Relaxed crystal structures

CaGeSe2 (P4/mmm), relaxed in r2SCAN+rVV10:
{"group": "P4/mmm", "cell": {"a": 4.078, "c": 5.779}, "sites": [["Ca", "1a", 0, 0, 0], ["Ge", "1d", 0.5, 0.5, 0.5], ["Se", "1b", 0, 0, 0.5], ["Se", "1c", 0.5, 0.5, 0]]}
